Relaxed point defects in ScNa3Ge2Se6 (P312)

Each is one defect in a periodic cell, named by the atoms that it adds and removes. Nearby atoms may have rearranged, and its site needn't be the most stable one. Unless it was free, the lattice is the bulk crystal's, which may come from another functional.

One interstitial Se atom (Ge8Na12Sc4Se25, charge -5, atomic moments summing to 0.7 μB), loosely relaxed in r2SCAN+rVV10:
49
Lattice="-6.7807 0 7.486 -6.7807 0 -7.486 0 -11.7446 0" pbc="T T T"
Na -6.785 -7.985 -7.476
Se -7.821 -5.961 -5.526
Se -8.036 -9.631 -5.364
Se -8.134 -2.035 -5.377
Ge -6.728 -11.722 -5.158
Na -10.2 -9.832 -3.676
Sc -6.771 -7.889 -3.746
Sc -3.384 -1.969 -3.652
Na -6.824 -3.907 -3.642
Na -3.259 -9.631 -3.495
Ge -3.397 -5.825 -3.158
Ge -6.82 -0.031 -2.65
Ge -10.168 -5.873 -2.512
Se -2.072 -7.593 -2.11
Se -5.611 -6.03 -2.125
Se -2.376 -3.888 -2.066
Se -5.814 -9.717 -1.882
Se -8.942 -7.8 -1.89
Se -9.123 -3.849 -1.876
Se -9.133 -0.171 -1.927
Se -5.568 -1.917 -1.845
Se -2.304 -0.112 -1.812
Na -6.698 -7.769 -0.024
Na -6.742 -3.946 -0.019
Na -13.527 -3.69 -0.014
Na -3.348 -2.016 0.025
Se -12.629 -0.052 0.027
Na -10.345 -9.896 0.108
Na -3.415 -9.852 0.057
Na -10.356 -1.85 0.084
Ge -10.276 -5.822 1.673
Se -7.79 -9.687 1.944
Se -4.536 -7.818 1.934
Se -7.682 -5.959 1.887
Se -4.421 -3.892 1.91
Se -8.038 -1.933 1.981
Se -4.541 -0.162 2.022
Se -11.561 -8.058 2.111
Se -11.412 -3.531 2.114
Ge -3.329 -5.884 2.541
Se -10.973 -11.69 2.581
Ge -6.833 -0.013 2.755
Sc -6.809 -7.736 3.603
Na -6.862 -4.005 3.621
Sc -3.415 -1.99 3.741
Se -5.739 -9.427 5.226
Se -5.525 -2.239 5.151
Ge -6.713 -11.73 5.266
Se -5.672 -5.938 5.537

Na in place of one Sc atom (Ge8Na13Sc3Se24, charge -2), relaxed in r2SCAN+rVV10:
48
Lattice="-6.7807 0 7.486 -6.7807 0 -7.486 0 -11.7446 0" pbc="T T T"
Na -6.779 -7.825 -7.473
Se -7.879 -9.809 -5.715
Se -7.96 -5.888 -5.723
Se -8.026 -1.968 -5.447
Ge -6.825 -11.718 -4.955
Sc -3.413 -1.971 -3.77
Na -10.068 -9.733 -3.748
Na -3.489 -9.734 -3.749
Na -6.783 -7.825 -3.748
Na -6.782 -4.065 -3.747
Sc -10.147 -1.971 -3.725
Ge -6.737 -11.718 -2.537
Ge -10.166 -5.925 -2.533
Ge -3.42 -5.852 -2.544
Se -2.126 -7.777 -2.005
Se -9.164 -3.836 -1.963
Se -2.327 -3.792 -2.043
Se -5.533 -1.968 -2.047
Se -9.05 -0.146 -1.969
Se -2.301 -0.136 -2.005
Se -5.681 -9.807 -1.785
Se -9.015 -7.797 -1.823
Se -5.601 -5.898 -1.78
Na -10.173 -9.772 -0.005
Na -3.392 -9.817 0
Na -6.782 -7.824 -0.019
Na -6.752 -3.905 0.011
Na -10.17 -1.957 -0.003
Na -3.384 -1.992 -0.008
Se -11.326 -7.798 1.814
Se -7.814 -9.693 1.988
Se -4.656 -7.773 1.999
Se -7.852 -5.98 2.001
Se -11.177 -3.837 1.954
Se -4.456 -3.788 2.034
Se -8.041 -1.898 1.956
Se -11.293 -0.146 1.964
Se -4.479 -0.138 1.995
Ge -6.77 -11.734 2.543
Ge -10.174 -5.927 2.523
Ge -3.36 -5.849 2.532
Sc -6.781 -7.807 3.74
Na -6.781 -3.894 3.74
Ge -6.79 -11.731 4.934
Se -5.745 -9.692 5.487
Se -5.705 -5.981 5.479
Se -5.518 -1.896 5.521
Na -6.797 -3.893 7.457

Na in place of one Sc atom (Ge8Na13Sc3Se24, charge -1, atomic moments summing to 0.6 μB), relaxed in r2SCAN+rVV10:
48
Lattice="-6.7807 0 7.486 -6.7807 0 -7.486 0 -11.7446 0" pbc="T T T"
Na -6.762 -7.835 -7.458
Se -7.887 -9.809 -5.696
Se -7.965 -5.896 -5.729
Se -8.029 -1.975 -5.434
Ge -6.828 -11.726 -4.96
Na -3.467 -9.744 -3.755
Na -6.777 -7.825 -3.753
Na -10.095 -9.745 -3.739
Na -6.779 -4.045 -3.743
Sc -10.154 -1.962 -3.721
Ge -6.732 -11.715 -2.525
Ge -10.178 -5.917 -2.513
Ge -3.42 -5.847 -2.527
Se -2.327 -3.795 -2.052
Se -2.118 -7.76 -1.993
Se -9.167 -3.843 -1.964
Se -5.527 -1.958 -2.045
Se -9.043 -0.149 -1.969
Se -2.304 -0.139 -2.003
Se -5.67 -9.79 -1.815
Se -9.033 -7.79 -1.816
Se -5.602 -5.885 -1.776
Na -10.165 -9.819 -0.011
Na -3.4 -9.839 -0.001
Na -6.785 -7.832 -0.038
Na -6.765 -3.869 0.021
Na -10.168 -1.961 -0.003
Na -3.374 -1.993 -0.007
Se -11.298 -7.8 1.799
Se -7.805 -9.696 1.977
Se -4.659 -7.762 1.995
Se -7.848 -5.985 2.009
Se -11.181 -3.843 1.958
Se -4.453 -3.789 2.033
Se -8.047 -1.893 1.959
Se -11.304 -0.156 1.958
Se -4.48 -0.148 1.994
Ge -6.768 -11.738 2.541
Ge -10.164 -5.921 2.506
Ge -3.364 -5.842 2.513
Sc -6.785 -7.828 3.739
Na -6.781 -3.874 3.736
Sc -10.189 -1.964 3.715
Ge -6.796 -11.736 4.937
Se -5.759 -9.696 5.498
Se -5.713 -5.983 5.466
Se -5.511 -1.89 5.523
Na -6.795 -3.869 7.455

Na in place of one Ge atom (Ge7Na13Sc4Se24, charge +1), relaxed in r2SCAN+rVV10:
48
Lattice="-6.7807 0 7.486 -6.7807 0 -7.486 0 -11.7446 0" pbc="T T T"
Na -6.752 -0.358 -6.845
Se -7.802 -6.267 -5.458
Se -7.524 -10.141 -4.876
Na -6.791 -4.073 -3.778
Na -3.367 -9.775 -3.716
Na -10.189 -9.686 -3.672
Sc -6.68 -7.883 -3.565
Sc -10.217 -1.808 -3.461
Ge -6.91 -11.378 -2.89
Se -5.773 -1.681 -2.581
Ge -3.393 -5.757 -2.485
Ge -10.156 -5.842 -2.427
Se -8.897 -7.751 -1.868
Se -2.111 -7.688 -1.912
Se -5.669 -5.968 -1.865
Se -9.153 -3.782 -1.896
Se -2.509 -3.662 -1.904
Se -2.271 -0.083 -1.914
Se -9.049 -0.015 -1.927
Se -5.692 -9.676 -1.826
Na -3.985 -1.727 -0.298
Na -0.124 -4.178 0.012
Na -6.978 -4.063 -0.023
Na -10.101 -9.76 0.119
Na -3.426 -9.669 0.052
Na -13.487 -7.97 0.081
Na -6.811 -7.791 0.077
Na -9.958 -1.862 0.088
Se -11.21 -3.788 1.876
Se -3.898 -3.678 1.927
Se -11.038 -0.063 1.923
Se -7.728 -9.683 2.021
Se -4.678 -7.694 2.017
Se -1.807 -2.528 1.983
Se -7.785 -2.043 1.986
Se -4.411 -0.09 2.044
Se -11.414 -7.762 2.084
Se -7.885 -5.989 2.069
Ge -6.719 -0.012 2.514
Ge -10.206 -5.796 2.598
Ge -3.242 -5.964 2.665
Sc -10.201 -1.789 3.519
Sc -6.811 -7.836 3.817
Na -6.886 -3.92 3.958
Ge -6.798 -11.742 4.901
Se -5.774 -9.72 5.569
Se -5.664 -6.044 5.572
Se -5.559 -1.892 5.678

Na in place of one Ge atom (Ge7Na13Sc4Se24, charge +3), relaxed in r2SCAN+rVV10:
48
Lattice="-6.7807 0 7.486 -6.7807 0 -7.486 0 -11.7446 0" pbc="T T T"
Se -7.758 -6.382 -5.455
Se -6.711 -10.846 -4.978
Na -6.841 -4.09 -3.791
Sc -3.425 -1.896 -3.757
Na -3.3 -9.666 -3.622
Sc -10.253 -1.853 -3.587
Sc -6.54 -7.785 -3.482
Ge -6.807 -11.558 -2.646
Ge -10.121 -5.846 -2.495
Ge -3.358 -5.749 -2.508
Se -5.719 -1.843 -2.333
Se -9.082 -11.715 -2.095
Se -8.844 -7.78 -1.98
Se -9.168 -3.765 -1.956
Se -2.063 -7.627 -1.892
Se -2.435 -3.658 -1.926
Se -2.285 -0.054 -1.925
Se -5.715 -9.692 -1.753
Se -5.627 -5.921 -1.846
Na -3.836 -1.743 -0.223
Na -7.016 -3.862 -0.054
Na -10.229 -1.887 -0.05
Na -10.069 -9.649 0.028
Na -3.435 -9.614 -0.008
Na -13.377 -7.873 -0.001
Na -0.12 -4.33 0.009
Na -6.84 -7.711 0.059
Na -0.256 -0.762 0.262
Se -3.888 -3.789 1.828
Se -1.843 -2.58 1.908
Se -8.158 -1.738 1.893
Se -11.264 -11.657 2.025
Se -7.81 -9.56 1.988
Se -4.68 -7.716 1.958
Se -7.871 -5.894 2.002
Se -11.239 -3.739 1.951
Se -4.499 -0.102 1.972
Se -11.364 -7.747 2.091
Ge -6.809 -11.621 2.438
Ge -3.209 -6.031 2.614
Ge -10.17 -5.754 2.579
Na -3.517 -9.67 3.758
Sc -6.801 -7.751 3.775
Na -6.917 -3.841 3.788
Ge -6.822 -11.669 4.812
Se -5.778 -9.691 5.535
Se -5.627 -5.991 5.49
Se -5.616 -1.885 5.498

Na in place of one Ge atom (Ge7Na13Sc4Se24, charge -1), relaxed in r2SCAN+rVV10:
48
Lattice="-6.7807 0 7.486 -6.7807 0 -7.486 0 -11.7446 0" pbc="T T T"
Na -6.855 -7.93 -7.369
Na -6.669 -0.059 -6.995
Se -7.9 -6.058 -5.476
Se -7.67 -9.908 -5.077
Se -7.972 -1.741 -5.127
Na -3.426 -9.798 -3.74
Na -10.207 -9.746 -3.691
Sc -6.752 -7.857 -3.653
Na -6.752 -3.944 -3.735
Sc -10.128 -1.946 -3.7
Ge -7.041 -11.685 -3.324
Ge -10.181 -5.87 -2.471
Ge -3.391 -5.814 -2.53
Se -5.606 -1.691 -2.3
Se -5.852 -9.807 -2.101
Se -9.077 -0.094 -2.061
Se -2.143 -7.761 -1.961
Se -2.405 -3.757 -1.964
Se -8.915 -7.769 -1.897
Se -5.66 -5.993 -1.897
Se -9.151 -3.827 -1.913
Se -2.257 -0.134 -1.936
Na -3.575 -9.796 -0.067
Na -6.741 -7.891 -0.007
Na -6.744 -3.897 -0.042
Na -3.487 -1.961 -0.013
Na -10.009 -1.859 0.034
Na -10.063 -9.839 0.065
Na -0.073 -3.99 0.055
Se -11.188 -3.814 1.882
Se -7.754 -9.692 1.999
Se -11.441 -7.771 2.003
Se -4.666 -7.782 2.032
Se -7.884 -6.032 2.007
Se -4.42 -3.825 2.017
Se -7.897 -2.023 1.983
Se -11.088 -0.086 1.965
Se -4.448 -0.117 1.97
Ge -10.191 -5.845 2.549
Ge -6.746 -0.038 2.47
Ge -3.395 -5.867 2.61
Sc -10.252 -1.826 3.581
Sc -6.801 -7.835 3.784
Na -6.769 -3.938 3.83
Ge -6.78 -0.026 4.86
Se -5.806 -9.723 5.577
Se -5.696 -6.055 5.589
Se -5.531 -1.89 5.621

Na in place of one Ge atom (Ge7Na13Sc4Se24, charge -3), loosely relaxed in r2SCAN+rVV10:
48
Lattice="-6.7807 0 7.486 -6.7807 0 -7.486 0 -11.7446 0" pbc="T T T"
Na -6.896 -3.863 -7.349
Na -6.779 -11.742 -6.854
Se -7.893 -5.904 -5.454
Se -7.882 -9.618 -5.395
Se -8.119 -1.964 -5.38
Sc -6.803 -7.964 -3.753
Sc -3.487 -1.889 -3.751
Na -10.162 -9.814 -3.696
Na -3.421 -9.787 -3.729
Na -6.762 -3.843 -3.716
Sc -10.051 -1.915 -3.72
Ge -6.772 -11.722 -3.457
Ge -10.156 -5.88 -2.474
Ge -3.429 -5.834 -2.549
Se -5.761 -9.67 -2.092
Se -5.468 -1.868 -2.095
Se -9.049 -0.161 -2.079
Se -2.153 -7.77 -1.985
Se -5.698 -5.94 -1.958
Se -2.307 -3.852 -1.971
Se -8.912 -7.796 -1.899
Se -9.166 -3.826 -1.872
Se -2.259 -0.134 -1.882
Na -6.691 -3.803 -0.095
Na -10.055 -9.958 0.018
Na -3.451 -9.733 0.032
Na -6.685 -7.872 -0.043
Na -3.434 -2.098 0.038
Na -10.065 -1.806 0.037
Na -0.144 -7.809 0.108
Se -11.439 -7.785 1.927
Se -11.165 -3.815 1.906
Se -7.753 -9.697 2.006
Se -7.889 -6.047 1.999
Se -7.934 -2.009 2.007
Se -4.47 -0.131 1.951
Se -4.669 -7.767 2.063
Se -4.549 -3.869 2.055
Se -11.158 -0.125 2.087
Ge -10.198 -5.876 2.532
Ge -6.747 -0.05 2.509
Ge -3.388 -5.832 2.609
Sc -6.79 -7.83 3.79
Na -6.776 -3.958 3.828
Ge -6.785 -0.036 4.906
Se -5.803 -9.715 5.586
Se -5.68 -6.049 5.58
Se -5.575 -1.927 5.625

Na in place of one Ge atom (Ge7Na13Sc4Se24, charge +2, atomic moments summing to 0.6 μB), relaxed in r2SCAN+rVV10:
48
Lattice="-6.7807 0 7.486 -6.7807 0 -7.486 0 -11.7446 0" pbc="T T T"
Na -6.88 -0.498 -7.031
Se -7.766 -6.329 -5.444
Se -7.156 -10.384 -4.853
Na -6.818 -4.092 -3.762
Na -10.173 -9.705 -3.702
Na -3.344 -9.724 -3.639
Sc -6.607 -7.899 -3.527
Sc -10.229 -1.833 -3.496
Ge -6.874 -11.452 -2.708
Ge -10.131 -5.855 -2.452
Ge -3.383 -5.756 -2.488
Se -5.758 -1.752 -2.437
Se -8.864 -7.776 -1.913
Se -2.08 -7.654 -1.9
Se -5.652 -5.971 -1.859
Se -9.169 -3.78 -1.903
Se -2.485 -3.655 -1.916
Se -2.27 -0.069 -1.905
Se -9.088 -0.007 -1.94
Se -5.695 -9.689 -1.716
Na -3.897 -1.741 -0.242
Na -3.405 -9.643 0.042
Na -13.425 -7.914 0.032
Na -0.131 -4.234 0.016
Na -6.992 -3.958 -0.044
Na -10.103 -9.706 0.094
Na -6.817 -7.744 0.087
Na -10.141 -1.876 0.052
Se -11.226 -3.771 1.941
Se -3.891 -3.739 1.901
Se -7.983 -1.883 1.946
Se -11.197 -11.726 1.999
Se -7.784 -9.624 2.015
Se -4.659 -7.725 2.006
Se -7.866 -5.937 2.043
Se -1.829 -2.555 1.961
Se -4.449 -0.104 2.025
Se -11.376 -7.764 2.092
Ge -6.762 -11.683 2.481
Ge -3.212 -6.007 2.65
Ge -10.178 -5.784 2.599
Sc -10.227 -1.836 3.64
Sc -6.797 -7.794 3.804
Na -6.915 -3.867 3.871
Ge -6.806 -11.707 4.86
Se -5.643 -6.009 5.531
Se -5.762 -9.71 5.55
Se -5.596 -1.895 5.601

Na in place of one Ge atom (Ge7Na13Sc4Se24, charge -2, atomic moments summing to 0.7 μB), loosely relaxed in r2SCAN+rVV10:
48
Lattice="-6.7807 0 7.486 -6.7807 0 -7.486 0 -11.7446 0" pbc="T T T"
Na -6.869 -3.898 -7.363
Na -6.763 -0.01 -6.944
Se -7.902 -5.961 -5.472
Se -7.803 -9.744 -5.266
Se -8.034 -1.876 -5.28
Sc -3.483 -1.887 -3.785
Na -10.181 -9.784 -3.687
Na -3.411 -9.786 -3.737
Sc -6.787 -7.921 -3.719
Na -6.759 -3.899 -3.72
Sc -10.073 -1.928 -3.711
Ge -6.84 -11.72 -3.455
Ge -10.169 -5.872 -2.472
Ge -3.41 -5.832 -2.541
Se -5.536 -1.816 -2.163
Se -5.797 -9.749 -2.123
Se -9.002 -0.134 -2.107
Se -2.147 -7.772 -1.973
Se -2.344 -3.816 -1.961
Se -8.913 -7.782 -1.9
Se -5.68 -5.975 -1.934
Se -9.163 -3.822 -1.886
Se -2.253 -0.137 -1.907
Na -6.707 -3.818 -0.08
Na -10.075 -9.908 0.047
Na -3.52 -9.777 -0.024
Na -6.713 -7.884 -0.032
Na -3.429 -2.035 0.027
Na -10.057 -1.804 0.039
Na -0.132 -7.888 0.128
Se -11.166 -3.814 1.907
Se -7.759 -9.696 1.998
Se -11.439 -7.777 1.958
Se -7.88 -6.039 2.004
Se -4.496 -3.838 2.041
Se -7.947 -1.993 1.994
Se -4.459 -0.125 1.959
Se -4.665 -7.774 2.051
Se -11.217 -0.116 2.1
Ge -10.187 -5.866 2.539
Ge -6.747 -0.04 2.488
Ge -3.395 -5.84 2.609
Sc -6.79 -7.824 3.791
Na -6.771 -3.939 3.831
Ge -6.777 -0.028 4.881
Se -5.8 -9.718 5.585
Se -5.687 -6.051 5.59
Se -5.542 -1.898 5.623

Na in place of one Se atom (Ge8Na13Sc4Se23, charge +1), loosely relaxed in r2SCAN+rVV10:
48
Lattice="-6.7807 0 7.486 -6.7807 0 -7.486 0 -11.7446 0" pbc="T T T"
Se -8.011 -1.874 -5.538
Se -7.797 -9.652 -5.433
Ge -6.733 -11.73 -4.92
Na -6.795 -3.875 -3.756
Na -10.191 -9.807 -3.679
Sc -10.116 -1.98 -3.727
Sc -6.745 -8.036 -3.514
Ge -3.368 -5.868 -2.797
Ge -10.087 -5.893 -2.546
Ge -6.763 -0.048 -2.524
Se -5.676 -6.006 -2.083
Se -2.14 -7.72 -1.979
Se -2.392 -3.862 -1.987
Se -5.489 -1.957 -1.979
Se -5.647 -9.778 -1.899
Se -9.117 -3.812 -1.92
Se -2.268 -0.166 -1.937
Se -9.029 -0.137 -1.941
Se -8.855 -7.843 -1.849
Na -10.176 -9.767 0.038
Na -6.693 -7.885 0.047
Na -0.035 -7.779 0.014
Na -3.802 -5.751 -0.001
Na -6.901 -3.808 0.007
Na -10.133 -1.917 0.013
Na -3.358 -9.885 0.118
Na -3.431 -1.972 0.051
Se -7.86 -6.008 1.904
Se -11.231 -3.796 1.916
Se -7.764 -9.662 1.992
Se -11.571 -7.741 1.971
Se -8.027 -1.907 2.018
Se -4.484 -0.161 2.002
Se -11.233 -0.114 1.99
Se -4.541 -7.72 2.061
Se -4.163 -3.941 2.112
Ge -10.181 -5.862 2.327
Ge -6.763 -11.726 2.573
Ge -2.813 -6.025 2.606
Na -10.109 -9.785 3.747
Na -6.681 -3.922 3.714
Sc -6.715 -7.81 3.752
Sc -10.143 -1.933 3.753
Ge -6.767 -11.725 4.959
Se -5.614 -6.004 5.512
Se -5.457 -1.871 5.493
Se -5.787 -9.661 5.557
Na -6.647 -3.721 7.339

Na in place of one Se atom (Ge8Na13Sc4Se23, charge +3), relaxed in r2SCAN+rVV10:
48
Lattice="-6.7807 0 7.486 -6.7807 0 -7.486 0 -11.7446 0" pbc="T T T"
Se -8.024 -1.891 -5.509
Se -7.752 -9.641 -5.419
Ge -6.724 -11.737 -4.905
Sc -10.127 -1.846 -3.754
Na -10.145 -9.835 -3.737
Na -6.673 -3.852 -3.745
Sc -6.535 -8.133 -3.492
Ge -3.359 -5.875 -2.761
Ge -6.725 -0.077 -2.509
Ge -9.803 -5.867 -2.31
Se -5.645 -6.043 -2.039
Se -5.447 -1.966 -1.961
Se -2.216 -0.186 -1.976
Se -8.797 -7.919 -1.942
Se -2.106 -7.725 -1.95
Se -2.391 -3.873 -1.942
Se -8.996 -3.734 -1.948
Se -9.007 -0.145 -1.943
Se -5.592 -9.838 -1.812
Na -13.483 -7.897 -0.052
Na -13.431 -3.529 -0.123
Na -3.157 -9.983 0.004
Na -6.761 -7.882 0.036
Na -6.84 -3.789 0.048
Na -10.155 -1.912 -0.005
Na -3.354 -1.9 -0.008
Na -10.219 -9.846 0.051
Na -3.571 -5.801 0.085
Se -7.842 -6.006 1.933
Se -11.194 -3.816 1.895
Se -4.479 -0.131 1.938
Se -7.828 -9.696 1.953
Se -11.519 -7.751 1.957
Se -4.625 -7.791 2.002
Se -4.469 -3.795 2.022
Se -8.063 -1.879 1.965
Se -11.248 -0.147 1.977
Ge -10.152 -5.863 2.364
Ge -6.774 -11.734 2.518
Ge -4.097 -5.818 3.093
Sc -6.821 -7.926 3.701
Na -6.878 -3.811 3.743
Sc -10.141 -1.944 3.736
Na -10.092 -9.842 3.757
Ge -6.736 -11.724 4.901
Se -5.497 -5.966 5.347
Se -5.43 -1.87 5.439
Se -5.72 -9.67 5.47

Na in place of one Se atom (Ge8Na13Sc4Se23, charge -1), loosely relaxed in r2SCAN+rVV10:
48
Lattice="-6.7807 0 7.486 -6.7807 0 -7.486 0 -11.7446 0" pbc="T T T"
Ge -6.858 -11.706 -5.699
Se -8.12 -2.314 -5.501
Se -8.026 -9.185 -5.37
Sc -3.419 -1.863 -3.773
Na -10.203 -9.77 -3.685
Na -3.402 -9.79 -3.674
Na -6.764 -3.928 -3.664
Sc -6.808 -7.995 -3.486
Ge -6.822 -0.029 -3.122
Ge -3.482 -5.844 -2.592
Ge -10.198 -5.886 -2.547
Se -9.016 -0.186 -2.166
Se -5.538 -1.85 -2.149
Se -5.793 -9.836 -2.003
Se -2.194 -7.737 -1.876
Se -5.743 -5.989 -1.915
Se -9.178 -3.842 -1.902
Se -2.42 -3.816 -1.94
Se -2.26 -0.166 -1.877
Se -8.947 -7.774 -1.78
Na -10.054 -9.911 -0.001
Na -13.374 -8.092 0.027
Na -6.781 -3.873 0.034
Na -13.21 -3.448 -0.015
Na -9.99 -1.837 -0.005
Na -3.444 -9.756 0.136
Na -6.748 -7.893 0.076
Na -1.912 -5.658 0.09
Na -3.535 -2.045 0.061
Se -7.911 -6.031 2.033
Se -11.167 -3.801 1.961
Se -7.96 -1.98 2.04
Se -11.088 -0.103 2.008
Se -4.482 -0.117 1.966
Se -7.818 -9.701 2.053
Se -11.549 -7.733 2.079
Se -4.751 -7.738 2.123
Se -4.585 -3.919 2.109
Ge -10.196 -5.869 2.513
Ge -3.193 -5.899 2.521
Ge -6.758 -0.022 2.571
Sc -3.338 -2.059 3.658
Sc -6.786 -7.833 3.804
Na -6.804 -3.95 3.866
Ge -6.779 -0.023 4.964
Se -5.741 -9.723 5.514
Se -5.428 -1.867 5.498
Se -5.727 -6.023 5.645

Na in place of one Se atom (Ge8Na13Sc4Se23, charge +2, atomic moments summing to 0.5 μB), loosely relaxed in r2SCAN+rVV10:
48
Lattice="-6.7807 0 7.486 -6.7807 0 -7.486 0 -11.7446 0" pbc="T T T"
Se -8.018 -1.879 -5.525
Se -7.797 -9.649 -5.414
Ge -6.729 -11.732 -4.915
Na -6.75 -3.859 -3.754
Na -10.179 -9.823 -3.693
Sc -10.122 -1.912 -3.73
Sc -6.655 -8.091 -3.498
Ge -3.358 -5.863 -2.806
Ge -6.748 -0.064 -2.52
Ge -10.062 -5.881 -2.333
Se -5.67 -6.017 -2.098
Se -2.122 -7.709 -1.977
Se -2.389 -3.859 -1.986
Se -5.475 -1.962 -1.975
Se -2.255 -0.165 -1.959
Se -5.628 -9.807 -1.857
Se -8.854 -7.859 -1.873
Se -9.083 -3.79 -1.925
Se -9.017 -0.141 -1.935
Na -13.422 -3.66 -0.136
Na -10.187 -9.792 0.046
Na -13.551 -7.878 -0.008
Na -6.721 -7.871 0.03
Na -3.784 -5.77 -0.023
Na -6.871 -3.788 0.028
Na -10.146 -1.909 0.009
Na -3.398 -1.929 0.015
Na -3.29 -9.913 0.074
Se -7.846 -6.007 1.908
Se -11.214 -3.802 1.902
Se -7.759 -9.662 1.98
Se -11.553 -7.753 1.972
Se -4.567 -7.753 2.016
Se -8.03 -1.902 1.998
Se -4.475 -0.15 1.98
Se -11.24 -0.118 1.978
Se -4.263 -3.887 2.063
Ge -10.167 -5.863 2.322
Ge -6.761 -11.731 2.548
Ge -3.183 -5.927 2.735
Na -10.099 -9.795 3.748
Sc -6.744 -7.839 3.746
Na -6.744 -3.914 3.741
Sc -10.14 -1.932 3.74
Ge -6.763 -11.729 4.93
Se -5.758 -9.676 5.517
Se -5.603 -6.012 5.544
Se -5.451 -1.875 5.464

Sc in place of one Na atom (Ge8Na11Sc5Se24, charge +2), relaxed in r2SCAN+rVV10:
48
Lattice="-6.7807 0 7.486 -6.7807 0 -7.486 0 -11.7446 0" pbc="T T T"
Se -8.038 -1.876 -5.559
Se -7.805 -9.667 -5.517
Se -7.883 -6.027 -5.543
Ge -6.816 -11.715 -4.943
Sc -6.836 -7.792 -3.751
Na -6.825 -3.915 -3.761
Ge -3.451 -5.846 -2.561
Ge -6.767 -0.062 -2.565
Ge -10.164 -5.872 -2.548
Se -5.62 -9.733 -2.09
Se -2.225 -7.878 -2.097
Se -2.337 -0.016 -2.093
Se -8.894 -7.801 -1.989
Se -5.71 -6.009 -1.97
Se -2.34 -3.851 -1.958
Se -9.184 -3.811 -1.97
Se -5.504 -1.957 -2
Se -9.034 -0.131 -1.952
Na -10.188 -9.782 -0.101
Na -6.778 -7.887 -0.005
Na -6.788 -3.9 0
Na -10.17 -1.923 0.025
Na -3.394 -1.923 -0.034
Na -3.372 -9.788 0.086
Se -11.222 -3.852 1.945
Se -4.529 -0.133 1.942
Se -4.663 -7.801 1.976
Se -7.85 -6.008 1.958
Se -4.379 -3.811 1.958
Se -8.061 -1.956 1.992
Se -7.94 -9.729 2.078
Se -11.335 -7.88 2.081
Se -11.225 -0.016 2.08
Ge -3.396 -5.872 2.54
Ge -10.11 -5.847 2.545
Ge -6.796 -0.062 2.553
Sc -10.174 -9.784 3.736
Na -3.393 -9.802 3.735
Sc -6.723 -7.789 3.741
Sc -10.173 -2.055 3.739
Sc -3.389 -1.958 3.738
Na -6.739 -3.915 3.752
Ge -6.746 -11.717 4.931
Se -5.756 -9.669 5.502
Se -5.677 -6.024 5.532
Se -5.523 -1.877 5.549
Na -6.775 -7.86 7.477
Na -6.781 -3.923 7.48

Sc in place of one Na atom (Ge8Na11Sc5Se24, charge +1, atomic moments summing to 0.7 μB), relaxed in r2SCAN+rVV10:
48
Lattice="-6.7807 0 7.486 -6.7807 0 -7.486 0 -11.7446 0" pbc="T T T"
Se -7.885 -6.035 -5.562
Se -8.039 -1.878 -5.554
Se -7.822 -9.671 -5.508
Ge -6.803 -11.71 -4.957
Na -6.822 -3.916 -3.779
Sc -6.791 -7.799 -3.747
Ge -6.762 -0.048 -2.573
Ge -10.168 -5.891 -2.546
Ge -3.437 -5.831 -2.518
Se -2.218 -7.897 -2.113
Se -2.335 -0.015 -2.073
Se -5.624 -9.731 -2.048
Se -8.899 -7.82 -1.989
Se -5.737 -5.989 -1.993
Se -9.178 -3.817 -1.984
Se -2.322 -3.804 -1.97
Se -5.516 -1.954 -1.995
Se -9.036 -0.134 -1.966
Na -10.183 -9.785 -0.098
Na -6.781 -7.857 -0.006
Na -6.788 -3.917 -0.007
Na -10.165 -1.922 0.022
Na -3.397 -1.922 -0.034
Na -3.375 -9.78 0.085
Se -11.226 -3.824 1.947
Se -7.93 -9.735 2.029
Se -4.667 -7.811 1.973
Se -7.847 -5.997 1.98
Se -4.383 -3.818 1.964
Se -8.046 -1.955 1.979
Se -4.527 -0.134 1.953
Se -11.336 -7.88 2.089
Se -11.225 -0.011 2.065
Ge -3.395 -5.889 2.538
Ge -10.127 -5.832 2.566
Ge -6.8 -0.052 2.56
Sc -10.163 -9.771 3.74
Na -3.396 -9.799 3.734
Sc -6.773 -7.808 3.739
Sc -10.172 -2.043 3.737
Sc -3.389 -1.967 3.735
Na -6.737 -3.92 3.756
Ge -6.758 -11.713 4.945
Se -5.741 -9.677 5.502
Se -5.679 -6.039 5.546
Se -5.521 -1.88 5.543
Na -6.782 -7.885 7.48
Na -6.778 -3.934 7.479

Sc in place of one Ge atom (Ge7Na12Sc5Se24, charge +1), loosely relaxed in r2SCAN+rVV10:
48
Lattice="-6.7807 0 7.486 -6.7807 0 -7.486 0 -11.7446 0" pbc="T T T"
Sc -6.721 -11.731 -6.668
Se -7.794 -9.758 -5.486
Se -7.949 -5.949 -5.539
Se -7.99 -1.842 -5.451
Sc -6.856 -7.827 -3.875
Na -6.775 -3.943 -3.799
Ge -3.437 -5.873 -2.577
Ge -6.786 -11.742 -2.499
Ge -10.173 -5.865 -2.533
Se -5.759 -9.715 -2.141
Se -5.532 -1.893 -2.12
Se -9.048 -0.1 -2.092
Se -8.903 -7.785 -2.003
Se -2.16 -7.779 -1.987
Se -5.716 -6.082 -2.011
Se -9.135 -3.807 -1.993
Se -2.467 -3.796 -1.993
Se -2.24 -0.154 -1.87
Na -6.797 -7.851 -0.005
Na -0.115 -7.782 0.045
Na -6.814 -4.031 -0.003
Na -0.072 -3.954 0.036
Na -9.994 -1.909 0.03
Na -10.078 -9.724 0.058
Na -3.389 -9.681 0.053
Na -3.405 -2.041 0.053
Se -11.463 -7.774 1.935
Se -11.163 -3.803 1.92
Se -7.748 -9.697 2.006
Se -4.708 -7.775 2.019
Se -7.888 -6.041 2.011
Se -4.521 -3.827 2.017
Se -7.926 -1.971 2.012
Se -11.242 -0.119 1.975
Se -4.45 -0.126 1.973
Ge -10.19 -5.874 2.52
Ge -6.73 -0.012 2.524
Ge -3.441 -5.856 2.563
Sc -10.144 -1.933 3.636
Na -10.134 -9.79 3.7
Na -3.422 -9.744 3.736
Sc -3.328 -2.01 3.662
Sc -6.797 -7.803 3.803
Na -6.789 -3.938 3.865
Ge -6.765 -0.016 4.914
Se -5.669 -6.029 5.576
Se -5.792 -9.756 5.701
Se -5.484 -1.847 5.682
